Relaxed structures from a DFT study of the intrinsic stacking fault on (111) in a random zinc-blende GaAs0.5P0.5 alloy

They can include metastable forms and reference structures, such as a clean host or a free molecule. Learned potentials proposed many of the starting structures, and made any amorphous part.

The alloy (36 As, 72 Ga and 36 P atoms), relaxed in r2SCAN:
144
Lattice="11.7903 -6.8071 0 0 13.6142 0 0 -2.269 19.2862" pbc="T T T"
Ga 7.81 4.57 0.348
Ga 3.987 -2.292 0.379
Ga 11.788 -2.287 0.37
Ga 7.804 -2.238 0.413
Ga 1.927 1.095 0.382
Ga 9.782 1.117 0.434
Ga 5.951 1.177 0.425
Ga 3.977 4.555 0.414
Ga 2.011 7.906 0.391
Ga 9.809 7.885 0.418
Ga 5.883 7.956 0.388
Ga 0.003 11.395 0.4
P 9.799 -5.669 2.79
As 3.963 -2.27 2.823
P 7.84 -2.252 2.786
As 11.775 -2.277 2.794
As 1.977 1.129 2.816
P 5.931 1.144 2.802
P 9.792 1.135 2.812
P 3.954 4.538 2.784
As 7.851 4.546 2.793
As 11.778 4.546 2.841
As 1.975 7.922 2.826
P 5.891 7.954 2.772
Ga 7.847 -4.523 3.516
Ga 11.739 -4.572 3.592
Ga 5.936 -1.092 3.618
Ga 9.775 -1.109 3.552
Ga 7.853 2.245 3.627
Ga 11.738 2.227 3.643
Ga 3.998 2.296 3.569
Ga 2.009 5.614 3.596
Ga 5.858 5.71 3.555
Ga 9.809 5.738 3.646
Ga 3.978 9.054 3.648
Ga 1.981 -1.15 3.693
As 7.839 -4.536 5.96
P 5.873 -1.116 5.993
As 9.808 -1.097 5.99
As 0.006 2.225 6.03
As 3.958 2.239 6.021
P 7.866 2.273 6.002
P 11.788 2.287 6.02
As 1.97 5.678 6.032
As 5.903 5.675 5.995
P 9.853 5.658 6.013
P 3.911 9.099 6.017
P 1.968 -1.173 6.06
Ga 5.843 -3.363 6.752
Ga 9.817 -3.394 6.793
Ga 3.914 -0.067 6.84
Ga 7.797 0.031 6.771
Ga 11.785 0.068 6.838
Ga 5.946 3.384 6.848
Ga 9.824 3.4 6.751
Ga 7.92 6.78 6.782
Ga 3.944 6.872 6.815
Ga 1.955 10.201 6.827
Ga 0.015 -0.078 6.853
Ga 1.985 3.389 6.882
As 5.854 -3.372 9.192
As 9.861 -3.403 9.219
P 0.047 -0.014 9.227
P 3.897 -0.003 9.222
As 7.843 0.02 9.201
P 1.983 3.375 9.249
P 5.879 3.392 9.223
As 9.84 3.416 9.2
P 0.026 6.818 9.21
As 3.898 6.799 9.243
As 7.88 6.786 9.217
P 1.957 10.224 9.225
Ga 9.903 -5.713 10.016
Ga 7.856 -2.272 10.02
Ga 1.968 1.128 10.04
Ga 9.877 1.111 9.993
Ga 5.828 1.15 9.987
Ga 3.927 4.477 10.038
Ga 0.074 4.572 9.997
Ga 5.891 7.955 10.014
Ga 0.045 11.378 10.039
Ga 3.872 -2.233 10.06
Ga 7.811 4.49 10.06
Ga 1.914 7.988 10.05
P 1.978 1.116 12.446
As 5.854 1.152 12.434
As 9.849 1.163 12.44
P 3.929 4.521 12.429
P 7.846 4.531 12.436
P 1.957 7.964 12.434
P 0.02 11.36 12.425
As 9.861 -5.704 12.463
P 3.895 -2.265 12.454
As 7.839 -2.279 12.463
As 0.046 4.541 12.456
As 5.868 7.942 12.453
Ga 5.889 3.458 13.241
Ga 9.833 3.484 13.209
Ga 3.865 6.769 13.199
Ga 7.851 6.753 13.234
Ga 1.949 10.213 13.202
Ga 5.827 -3.381 13.307
Ga 9.834 -3.407 13.308
Ga 0.072 -0.036 13.275
Ga 3.884 -0.03 13.268
Ga 7.851 0.018 13.253
Ga 2.035 3.356 13.269
Ga 0.056 6.845 13.282
P 5.904 -3.391 15.692
P 9.836 -3.404 15.684
P 0.034 0.016 15.662
P 3.922 -0.005 15.652
As 7.852 -0.028 15.697
P 1.961 3.382 15.658
As 5.873 3.397 15.698
As 9.836 3.43 15.67
P 0.008 6.783 15.651
As 3.907 6.79 15.661
As 7.865 6.823 15.679
As 1.964 10.233 15.656
Ga 9.89 -5.649 16.43
Ga 3.98 -2.238 16.443
Ga 1.98 1.129 16.416
Ga 9.878 1.106 16.443
Ga 0.005 4.527 16.404
Ga 7.875 -2.332 16.51
Ga 5.84 1.096 16.514
Ga 3.867 4.503 16.525
Ga 1.911 7.925 16.451
Ga 5.876 7.993 16.504
Ga 0.007 11.42 16.514
Ga 7.849 4.546 16.557
As 9.793 -5.693 18.874
As 3.965 -2.257 18.879
P 7.85 -2.273 18.896
As 11.785 -2.265 18.853
As 1.993 1.126 18.856
P 5.888 1.139 18.89
As 9.816 1.142 18.876
P 3.951 4.526 18.895
P 7.836 4.55 18.917
P 11.768 4.548 18.885
As 1.974 7.94 18.879
P 5.905 7.935 18.881

The alloy (36 As, 72 Ga and 36 P atoms), relaxed in r2SCAN:
144
Lattice="11.7903 -6.8071 0 0 13.6142 0 1.965 1.1345 19.2864" pbc="T T T"
Ga 7.813 4.573 0.349
Ga 11.789 -2.285 0.373
Ga 7.807 -2.233 0.413
Ga 1.93 1.095 0.38
Ga 9.78 1.117 0.446
Ga 5.951 1.172 0.427
Ga 3.976 4.556 0.408
Ga 11.79 4.588 0.404
Ga 2.013 7.906 0.391
Ga 9.808 7.886 0.417
Ga 5.883 7.952 0.38
Ga 3.983 11.325 0.373
P 7.841 -2.252 2.787
As 11.773 -2.28 2.796
As 1.977 1.126 2.814
P 5.929 1.139 2.804
P 9.788 1.132 2.82
P 3.951 4.535 2.779
As 7.85 4.545 2.793
As 11.776 4.544 2.844
As 1.974 7.92 2.825
P 5.89 7.949 2.766
P 9.797 7.943 2.79
As 3.96 11.341 2.819
Ga 7.845 9.089 3.513
Ga 11.738 -4.575 3.593
Ga 5.934 -1.096 3.618
Ga 9.775 -1.112 3.557
Ga 7.85 2.246 3.629
Ga 11.737 2.225 3.644
Ga 3.998 2.295 3.567
Ga 2.008 5.613 3.594
Ga 5.854 5.707 3.553
Ga 9.807 5.736 3.647
Ga 3.979 9.051 3.646
Ga 1.982 12.462 3.694
As 11.801 -4.58 6.032
P 5.875 -1.116 5.992
As 9.811 -1.093 5.994
As 3.961 2.242 6.02
P 7.866 2.28 6.003
P 11.788 2.29 6.02
As 1.971 5.684 6.029
As 5.9 5.676 5.994
P 9.853 5.659 6.012
P 3.913 9.101 6.016
As 7.841 9.08 5.957
P 1.973 12.443 6.062
Ga 9.818 -3.392 6.792
Ga 3.92 -0.064 6.841
Ga 7.798 0.036 6.765
Ga 11.788 0.073 6.842
Ga 9.824 3.402 6.756
Ga 11.807 6.727 6.85
Ga 7.918 6.779 6.774
Ga 3.942 6.873 6.818
Ga 1.955 10.199 6.824
Ga 5.846 10.251 6.755
Ga 1.99 3.396 6.879
Ga 5.945 3.387 6.855
As 9.86 -3.4 9.218
P 3.904 0 9.222
As 7.843 0.025 9.192
P 11.82 0.014 9.215
P 1.99 3.384 9.245
P 5.878 3.392 9.233
As 9.838 3.412 9.208
As 3.893 6.795 9.248
As 7.873 6.779 9.207
P 11.835 6.785 9.221
P 1.951 10.215 9.221
As 5.853 10.238 9.196
Ga 7.854 -2.259 10.013
Ga 11.869 -2.232 9.992
Ga 1.965 1.135 10.013
Ga 9.876 1.104 9.997
Ga 5.839 1.153 10.003
Ga 11.837 4.562 10.045
Ga 5.888 7.945 10.014
Ga 9.895 7.896 9.993
Ga 3.86 11.377 10.045
Ga 3.931 4.48 10.061
Ga 7.811 4.488 10.068
Ga 1.917 7.986 10.069
As 11.844 -2.258 12.449
P 1.973 1.126 12.406
As 9.847 1.152 12.446
P 7.849 4.53 12.446
P 11.814 4.54 12.435
As 9.851 7.903 12.433
P 3.875 11.345 12.432
As 7.838 -2.259 12.454
As 5.873 1.152 12.457
P 3.936 4.527 12.461
As 5.868 7.927 12.453
P 1.96 7.96 12.461
Ga 9.834 -3.413 13.246
Ga 3.869 -0.025 13.209
Ga 9.83 3.468 13.212
Ga 7.858 6.753 13.247
Ga 11.862 6.781 13.221
Ga 1.952 10.206 13.244
Ga 5.818 10.237 13.24
Ga 7.869 0.018 13.319
Ga 11.84 0.039 13.305
Ga 2.03 3.348 13.266
Ga 5.9 3.461 13.281
Ga 3.868 6.777 13.257
P 1.962 10.18 15.628
As 9.833 -3.381 15.688
As 3.925 0.02 15.66
P 7.887 0.015 15.7
P 11.805 0.004 15.682
P 1.994 3.411 15.656
P 5.896 3.419 15.66
As 9.819 3.384 15.67
P 3.897 6.79 15.651
As 7.837 6.785 15.702
As 11.816 6.812 15.677
As 5.873 10.212 15.689
Ga 11.859 -2.242 16.431
Ga 5.95 1.171 16.424
Ga 3.936 4.537 16.41
Ga 1.959 7.937 16.419
Ga 7.85 -2.21 16.522
Ga 9.85 1.084 16.506
Ga 1.973 1.205 16.522
Ga 7.816 4.498 16.533
Ga 11.843 4.496 16.452
Ga 5.822 7.904 16.503
Ga 9.821 7.943 16.539
Ga 3.859 11.328 16.451
P 7.873 -2.273 18.891
As 11.761 -2.286 18.875
P 1.942 1.146 18.89
As 5.931 1.148 18.866
P 9.82 1.137 18.894
As 3.956 4.531 18.852
P 7.858 4.539 18.902
As 11.781 4.541 18.882
As 1.957 7.95 18.864
P 5.914 7.928 18.881
P 9.803 7.953 18.904
As 3.931 11.343 18.879

The alloy (36 As, 72 Ga and 36 P atoms), relaxed in r2SCAN:
144
Lattice="11.7903 -6.8071 0 0 13.6142 0 -1.965 1.1345 19.286" pbc="T T T"
Ga 7.811 4.575 0.347
Ga 3.982 -2.29 0.384
Ga 7.803 -2.232 0.42
Ga 1.929 1.095 0.375
Ga 9.778 1.113 0.442
Ga 5.953 1.176 0.432
Ga 0 4.521 0.36
Ga 3.977 4.556 0.413
Ga 2.011 7.906 0.392
Ga 9.806 7.882 0.407
Ga 5.886 7.955 0.392
Ga 0.003 11.393 0.398
As 3.963 -2.272 2.827
P 7.842 -2.253 2.791
As 1.98 1.126 2.81
P 5.933 1.14 2.808
P 9.791 1.131 2.817
As -0.013 4.527 2.786
P 3.954 4.536 2.783
As 7.854 4.545 2.793
As 1.978 7.92 2.826
P 5.894 7.95 2.775
P 9.799 7.941 2.783
As -0.01 11.35 2.839
Ga 7.85 -4.526 3.516
Ga 5.937 -1.094 3.623
Ga 9.779 -1.112 3.553
Ga -0.051 2.231 3.585
Ga 7.854 2.245 3.629
Ga 3.999 2.296 3.569
Ga 2.008 5.611 3.594
Ga 5.859 5.706 3.556
Ga 9.812 5.736 3.645
Ga -0.051 9.032 3.643
Ga 3.981 9.052 3.649
Ga 1.981 12.464 3.693
P 5.873 -1.114 5.996
As 9.807 -1.093 5.99
As 0.004 2.227 6.026
As 3.957 2.244 6.021
P 7.864 2.278 6.004
As 1.965 5.682 6.03
As 5.899 5.675 5.996
P 9.853 5.659 6.012
P -0.005 9.097 6.019
P 3.911 9.103 6.018
As 7.838 9.08 5.96
P 1.967 12.444 6.06
Ga 5.845 -3.361 6.758
Ga 9.817 -3.39 6.79
Ga 3.915 -0.063 6.836
Ga 7.798 0.034 6.772
Ga 9.822 3.401 6.754
Ga 7.918 6.778 6.776
Ga -0.008 6.878 6.842
Ga 3.94 6.873 6.811
Ga 1.952 10.202 6.824
Ga 1.982 3.392 6.88
Ga 5.945 3.385 6.856
Ga 0.015 13.537 6.855
As 5.858 -3.372 9.2
As 9.862 -3.397 9.216
P 0.048 -0.018 9.23
P 3.902 -0.001 9.214
As 7.846 0.022 9.201
P 1.983 3.377 9.246
P 5.883 3.388 9.233
As 9.838 3.411 9.205
P 0.024 6.819 9.215
As 3.895 6.797 9.237
As 7.878 6.78 9.21
P 1.952 10.22 9.22
Ga 9.897 -5.709 9.997
Ga 7.861 -2.264 10.028
Ga 3.863 -2.23 10.045
Ga 1.975 1.129 10.031
Ga 5.832 1.144 9.996
Ga 9.876 1.109 10.008
Ga 3.928 4.477 10.036
Ga 0.076 4.574 10.001
Ga 5.89 7.947 10.006
Ga 0.042 11.369 10.043
Ga 7.816 4.489 10.072
Ga 1.914 7.986 10.05
P 1.992 1.117 12.434
As 5.858 1.141 12.446
P 3.929 4.524 12.426
As 5.865 7.93 12.442
As 9.853 7.917 12.438
P 1.958 7.96 12.435
P 0.019 11.346 12.431
P 3.878 11.357 12.433
As 7.844 -2.267 12.473
As 9.847 1.156 12.461
As 0.05 4.547 12.462
P 7.852 4.531 12.452
Ga 0.07 -0.027 13.213
Ga 5.884 3.453 13.234
Ga 9.834 3.473 13.244
Ga 3.861 6.769 13.209
Ga 7.856 6.764 13.237
Ga 1.957 10.203 13.21
Ga 5.808 10.235 13.238
Ga 9.842 -3.412 13.305
Ga 3.884 -0.037 13.283
Ga 7.851 0.024 13.309
Ga 2.04 3.353 13.262
Ga 0.062 6.85 13.305
P 1.978 3.392 15.647
P 9.828 3.393 15.627
As 5.883 -3.374 15.682
P 9.847 -3.378 15.681
As 0.018 0.022 15.662
P 3.947 -0.002 15.677
P 7.866 0.009 15.685
As 5.887 3.379 15.684
P -0.008 6.806 15.68
As 3.889 6.779 15.677
As 7.869 6.814 15.688
As 1.957 10.201 15.669
Ga 7.911 -2.235 16.437
Ga 9.821 1.142 16.404
Ga 2.033 1.161 16.443
Ga 0.024 4.536 16.399
Ga -0.053 11.328 16.443
Ga 9.836 -5.602 16.504
Ga 3.911 -2.211 16.532
Ga 5.905 1.075 16.502
Ga 3.881 4.495 16.528
Ga 7.911 4.499 16.459
Ga 1.908 7.911 16.53
Ga 5.868 7.944 16.528
As 0.033 4.53 18.844
P 3.938 -2.272 18.9
As 7.822 -2.285 18.878
As 2.006 1.147 18.879
P 5.882 1.134 18.893
As 9.816 1.145 18.853
P 3.926 4.542 18.899
As 7.849 4.54 18.886
P 1.989 7.933 18.899
P 9.804 7.949 18.877
P 5.865 7.954 18.898
As 0.007 11.341 18.874

The alloy (36 As, 72 Ga and 36 P atoms), relaxed in r2SCAN:
144
Lattice="11.7903 -6.8071 0 0 13.6142 0 1.965 1.1345 19.2863" pbc="T T T"
Ga 11.775 -2.295 0.385
Ga 7.807 -2.227 0.413
Ga 1.918 1.086 0.389
Ga 5.945 1.177 0.413
Ga 3.974 4.557 0.41
Ga 7.823 4.581 0.363
Ga 11.798 4.58 0.391
Ga 2.018 7.905 0.38
Ga 9.813 7.884 0.42
Ga 5.901 7.962 0.382
Ga 3.991 11.328 0.398
Ga 9.78 1.117 0.463
As 11.768 -2.282 2.807
P 7.842 -2.248 2.788
As 1.974 1.124 2.822
P 5.926 1.14 2.795
P 9.79 1.134 2.832
P 3.952 4.538 2.78
As 11.781 4.541 2.835
As 7.855 4.55 2.804
As 1.979 7.922 2.818
P 9.802 7.944 2.792
P 5.9 7.953 2.769
As 3.968 11.343 2.836
Ga 7.851 9.093 3.517
Ga 11.738 -4.576 3.603
Ga 5.939 -1.089 3.625
Ga 9.772 -1.11 3.567
Ga 7.846 2.246 3.629
Ga 11.743 2.225 3.645
Ga 3.996 2.296 3.566
Ga 2.007 5.615 3.592
Ga 5.856 5.71 3.556
Ga 9.816 5.736 3.648
Ga 3.984 9.049 3.648
Ga 1.98 12.46 3.697
As 11.793 -4.584 6.042
P 5.873 -1.113 5.998
As 9.803 -1.095 6.003
As 3.954 2.243 6.019
P 7.859 2.276 6.005
P 11.79 2.286 6.02
As 1.968 5.683 6.028
As 5.899 5.676 5.998
P 9.856 5.656 6.013
P 3.914 9.098 6.019
As 7.84 9.079 5.96
P 1.967 12.44 6.063
Ga 9.823 3.397 6.749
Ga 9.814 -3.393 6.801
Ga 3.913 -0.063 6.838
Ga 7.793 0.036 6.782
Ga 11.786 0.069 6.843
Ga 7.922 6.778 6.775
Ga 3.941 6.872 6.822
Ga 1.956 10.198 6.826
Ga 5.846 10.253 6.756
Ga 1.982 3.396 6.881
Ga 5.94 3.385 6.855
Ga 11.805 6.723 6.862
As 9.859 -3.4 9.226
P 3.894 0.004 9.219
As 7.839 0.028 9.212
P 11.822 0.012 9.216
P 1.981 3.387 9.248
P 5.874 3.392 9.233
As 9.843 3.407 9.199
As 7.887 6.778 9.209
P 11.837 6.78 9.236
P 1.96 10.22 9.224
As 5.862 10.244 9.197
As 3.901 6.8 9.253
Ga 7.859 -2.261 10.026
Ga 11.86 -2.232 10
Ga 1.96 1.142 10.02
Ga 9.881 1.105 9.993
Ga 5.819 1.153 10
Ga 3.924 4.481 10.05
Ga 7.816 4.481 10.05
Ga 11.836 4.55 10.044
Ga 5.905 7.949 10
Ga 9.903 7.899 10.004
Ga 3.872 11.386 10.04
Ga 1.92 7.991 10.056
As 11.824 -2.262 12.45
P 1.967 1.128 12.406
As 5.843 1.149 12.44
As 9.851 1.153 12.43
P 3.922 4.526 12.433
P 7.856 4.526 12.412
P 11.811 4.525 12.422
As 5.882 7.928 12.423
As 9.86 7.907 12.437
P 1.96 7.962 12.431
P 3.889 11.358 12.415
As 7.844 -2.26 12.459
Ga 7.854 2.311 13.213
Ga 5.897 5.608 13.195
Ga 9.83 5.594 13.201
Ga 2.025 5.72 13.245
Ga 3.884 9.11 13.18
Ga 1.952 12.497 13.176
Ga 11.852 -4.576 13.274
Ga 5.823 -1.156 13.27
Ga 9.83 -1.119 13.315
Ga 3.849 2.295 13.26
Ga 11.843 2.295 13.258
Ga 7.87 9.057 13.256
P 11.792 2.236 15.643
P 3.881 2.269 15.646
P 1.948 5.668 15.63
As 3.92 9.076 15.635
As 1.968 12.505 15.629
P 11.813 -4.521 15.66
P 5.901 -1.122 15.651
P 9.835 -1.121 15.691
As 7.866 2.249 15.663
As 5.882 5.648 15.65
As 9.835 5.658 15.661
As 7.887 9.105 15.701
Ga 11.785 -2.269 16.402
Ga 5.83 1.123 16.41
Ga 3.867 4.511 16.422
Ga 11.813 4.461 16.443
Ga 1.922 7.908 16.426
Ga 3.976 11.379 16.436
Ga 7.866 -2.19 16.495
Ga 9.875 1.111 16.495
Ga 1.947 1.187 16.49
Ga 7.855 4.524 16.541
Ga 5.899 7.935 16.514
Ga 9.898 7.97 16.507
P 7.874 -2.262 18.884
As 11.748 -2.291 18.865
P 1.938 1.136 18.876
As 5.914 1.141 18.865
P 9.824 1.146 18.895
As 3.944 4.524 18.868
As 11.778 4.534 18.885
P 7.867 4.554 18.915
As 1.949 7.939 18.877
P 5.933 7.934 18.895
P 9.819 7.956 18.893
As 3.957 11.347 18.875

The alloy (36 As, 72 Ga and 36 P atoms), relaxed in r2SCAN:
144
Lattice="11.7903 -6.8071 0 0 13.6142 0 -1.965 1.1345 19.286" pbc="T T T"
Ga 3.992 -2.295 0.385
Ga 7.799 -2.221 0.43
Ga 1.927 1.093 0.389
Ga 9.773 1.117 0.437
Ga 5.94 1.185 0.433
Ga -0.003 4.518 0.376
Ga 3.973 4.555 0.409
Ga 7.803 4.578 0.363
Ga 2.022 7.897 0.398
Ga 9.811 7.882 0.398
Ga 5.89 7.953 0.394
Ga 0.014 11.384 0.396
As 3.966 -2.272 2.828
P 7.839 -2.246 2.799
As 1.974 1.128 2.821
P 5.925 1.145 2.809
P 9.788 1.132 2.815
As -0.018 4.526 2.8
P 3.952 4.537 2.781
As 7.847 4.547 2.804
As 1.981 7.919 2.83
P 5.894 7.949 2.777
P 9.801 7.942 2.777
As -0.008 11.346 2.837
Ga 7.851 -4.525 3.513
Ga 5.935 -1.089 3.628
Ga 9.776 -1.108 3.562
Ga -0.056 2.231 3.597
Ga 7.85 2.245 3.632
Ga 3.995 2.299 3.572
Ga 2.008 5.611 3.597
Ga 5.853 5.708 3.563
Ga 9.813 5.736 3.641
Ga -0.051 9.029 3.642
Ga 3.983 9.051 3.653
Ga 1.982 12.462 3.693
P 5.875 -1.113 6.001
As 9.81 -1.093 5.999
As 0.005 2.224 6.038
As 3.957 2.242 6.023
P 7.865 2.275 6.007
As 1.971 5.681 6.032
As 5.901 5.674 6.002
P 9.858 5.657 6.009
P 0 9.093 6.019
P 3.916 9.099 6.022
As 7.845 9.079 5.957
P 1.97 12.44 6.06
Ga 5.85 -3.363 6.755
Ga 9.816 -3.39 6.801
Ga 3.913 -0.064 6.839
Ga 7.798 0.035 6.782
Ga 9.825 3.4 6.751
Ga 7.923 6.778 6.776
Ga -0.001 6.878 6.845
Ga 3.943 6.872 6.823
Ga 1.957 10.199 6.824
Ga 1.984 3.393 6.882
Ga 5.943 3.384 6.857
Ga 0.017 13.532 6.858
As 5.86 -3.372 9.195
As 9.855 -3.394 9.227
P 0.047 -0.026 9.234
P 3.888 0.001 9.218
As 7.838 0.029 9.213
P 1.979 3.383 9.248
P 5.871 3.391 9.234
As 9.839 3.411 9.2
P 0.03 6.823 9.218
As 7.881 6.779 9.21
P 1.958 10.219 9.222
As 3.897 6.798 9.252
Ga 9.902 -5.712 9.994
Ga 7.852 -2.259 10.03
Ga 3.872 -2.231 10.038
Ga 1.961 1.141 10.029
Ga 5.814 1.149 9.992
Ga 9.88 1.11 9.997
Ga 3.92 4.48 10.048
Ga 0.073 4.577 9.998
Ga 5.898 7.949 10.003
Ga 0.047 11.358 10.041
Ga 7.811 4.483 10.054
Ga 1.921 7.991 10.058
P 1.976 1.129 12.419
As 5.837 1.144 12.43
As 9.856 1.157 12.433
As 0.048 4.548 12.446
P 3.921 4.527 12.432
P 7.851 4.526 12.417
As 5.874 7.929 12.428
As 9.862 7.908 12.422
P 1.968 7.961 12.435
P 0.029 11.33 12.418
P 3.893 11.356 12.414
As 7.833 -2.258 12.465
Ga 1.961 -1.123 13.179
Ga 7.841 2.303 13.2
Ga 5.885 5.61 13.202
Ga 9.837 5.594 13.18
Ga 7.869 9.049 13.243
Ga 3.881 9.118 13.2
Ga 5.808 -1.148 13.286
Ga 9.835 -1.127 13.292
Ga 0.061 2.232 13.264
Ga 3.864 2.305 13.271
Ga 2.036 5.725 13.261
Ga 0.068 9.101 13.261
As 1.984 -1.12 15.632
As 7.843 2.234 15.644
P 0.021 2.287 15.647
As 9.846 5.659 15.633
P 0.025 9.039 15.647
As 7.883 -4.52 15.683
P 5.877 -1.109 15.675
P 9.841 -1.135 15.659
P 3.903 2.287 15.663
P 1.965 5.675 15.654
As 5.861 5.654 15.658
As 3.912 9.089 15.663
Ga 7.855 -2.192 16.433
Ga 9.871 1.108 16.414
Ga 1.961 1.191 16.434
Ga 0.008 4.541 16.388
Ga 0.026 11.273 16.434
Ga 9.896 -5.65 16.491
Ga 3.975 -2.237 16.518
Ga 5.824 1.127 16.491
Ga 3.865 4.512 16.499
Ga 7.859 4.521 16.465
Ga 1.935 7.904 16.495
Ga 5.892 7.944 16.519
As 0.025 4.527 18.846
P 3.952 -2.277 18.899
As 7.812 -2.274 18.884
As 1.995 1.144 18.881
P 5.866 1.147 18.893
As 9.822 1.139 18.869
P 3.923 4.548 18.889
As 7.84 4.55 18.899
P 1.996 7.927 18.884
P 9.815 7.937 18.876
P 5.869 7.952 18.9
As 0.026 11.329 18.875

The alloy (36 As, 72 Ga and 36 P atoms), relaxed in r2SCAN:
144
Lattice="11.7903 -6.8071 0 0 13.6142 0 0 -2.269 19.2859" pbc="T T T"
Ga 7.809 4.571 0.348
Ga 3.986 -2.299 0.386
Ga 11.785 -2.284 0.388
Ga 7.805 -2.224 0.404
Ga 1.923 1.084 0.378
Ga 9.783 1.128 0.445
Ga 5.945 1.193 0.434
Ga 3.974 4.559 0.414
Ga 2.012 7.901 0.387
Ga 9.814 7.873 0.416
Ga 5.884 7.95 0.4
Ga 0.007 11.374 0.408
P 9.801 -5.675 2.789
As 3.963 -2.275 2.828
As 11.772 -2.277 2.809
P 7.841 -2.246 2.781
As 1.973 1.125 2.815
P 5.927 1.148 2.809
P 9.792 1.136 2.821
P 3.954 4.538 2.784
As 7.851 4.543 2.794
As 11.78 4.534 2.845
As 1.978 7.92 2.823
P 5.893 7.947 2.781
Ga 7.85 -4.521 3.511
Ga 11.737 -4.576 3.598
Ga 5.936 -1.09 3.619
Ga 9.772 -1.107 3.561
Ga 7.852 2.246 3.633
Ga 3.993 2.298 3.57
Ga 2.01 5.615 3.598
Ga 5.859 5.705 3.562
Ga 9.812 5.732 3.645
Ga 1.981 -1.153 3.694
Ga 11.742 2.22 3.65
Ga 3.98 9.049 3.653
As 7.841 -4.532 5.956
P 5.874 -1.111 5.994
As 9.805 -1.09 5.999
As 0.005 2.227 6.038
As 3.955 2.246 6.021
P 7.863 2.279 6.007
As 1.97 5.686 6.034
As 5.902 5.677 6.002
P 9.856 5.657 6.011
P 0 9.096 6.025
P 3.914 9.101 6.022
P 1.968 -1.172 6.061
Ga 5.847 -3.36 6.754
Ga 9.815 -3.39 6.798
Ga 3.914 -0.062 6.836
Ga 7.795 0.038 6.78
Ga 11.785 0.072 6.846
Ga 9.824 3.399 6.754
Ga 7.924 6.78 6.775
Ga 3.943 6.873 6.824
Ga 1.957 10.201 6.827
Ga 0.016 -0.08 6.858
Ga 1.983 3.396 6.883
Ga 5.942 3.386 6.856
As 5.859 -3.376 9.195
As 9.858 -3.402 9.226
P 0.047 -0.026 9.234
P 3.893 0.001 9.216
As 7.838 0.027 9.211
P 1.981 3.382 9.249
P 5.873 3.388 9.234
As 9.839 3.406 9.202
P 0.029 6.82 9.219
As 7.885 6.775 9.208
P 1.961 10.217 9.225
As 3.899 6.796 9.253
Ga 9.901 -5.718 10.004
Ga 7.854 -2.262 10.02
Ga 3.873 -2.229 10.042
Ga 1.963 1.138 10.027
Ga 5.817 1.148 9.997
Ga 9.878 1.106 10.002
Ga 3.924 4.479 10.049
Ga 0.071 4.576 9.995
Ga 5.903 7.944 10
Ga 0.046 11.357 10.035
Ga 7.813 4.48 10.054
Ga 1.919 7.988 10.059
As 9.857 -5.709 12.437
P 3.893 -2.252 12.418
P 1.976 1.127 12.416
As 5.842 1.149 12.436
As 9.851 1.159 12.441
P 3.926 4.527 12.432
P 7.851 4.526 12.417
As 0.042 4.551 12.441
As 5.881 7.925 12.423
P 1.963 7.961 12.435
P 0.023 11.333 12.409
As 7.836 -2.255 12.451
Ga 7.864 -4.551 13.248
Ga 1.949 -1.125 13.18
Ga 7.841 2.312 13.219
Ga 5.892 5.608 13.208
Ga 9.834 5.585 13.193
Ga 3.887 9.115 13.179
Ga 5.823 -1.147 13.283
Ga 9.83 -1.128 13.296
Ga 0.064 2.237 13.257
Ga 3.862 2.303 13.27
Ga 2.034 5.718 13.252
Ga 0.061 9.113 13.257
As 1.962 -1.125 15.635
P 0.025 2.295 15.635
P 1.963 5.662 15.641
P 0.015 9.058 15.642
As 3.926 9.083 15.632
As 7.878 -4.5 15.691
P 5.901 -1.109 15.67
P 9.833 -1.137 15.666
P 3.902 2.284 15.66
As 7.846 2.251 15.67
As 5.872 5.648 15.669
As 9.841 5.642 15.651
Ga 9.896 -5.651 16.439
Ga 11.789 -2.262 16.392
Ga 3.981 -2.234 16.448
Ga 9.878 1.103 16.413
Ga 1.957 1.189 16.426
Ga 1.932 7.907 16.417
Ga 7.865 -2.184 16.504
Ga 5.823 1.122 16.482
Ga 3.871 4.51 16.495
Ga 7.855 4.531 16.543
Ga 5.899 7.939 16.517
Ga 0.015 11.272 16.502
As 9.795 -5.696 18.888
As 3.97 -2.262 18.89
As 11.779 -2.266 18.854
P 7.847 -2.24 18.9
As 1.986 1.127 18.871
P 5.884 1.149 18.878
As 9.814 1.144 18.864
P 3.954 4.526 18.884
P 11.77 4.516 18.884
P 7.835 4.551 18.916
As 1.98 7.931 18.863
P 5.909 7.927 18.898
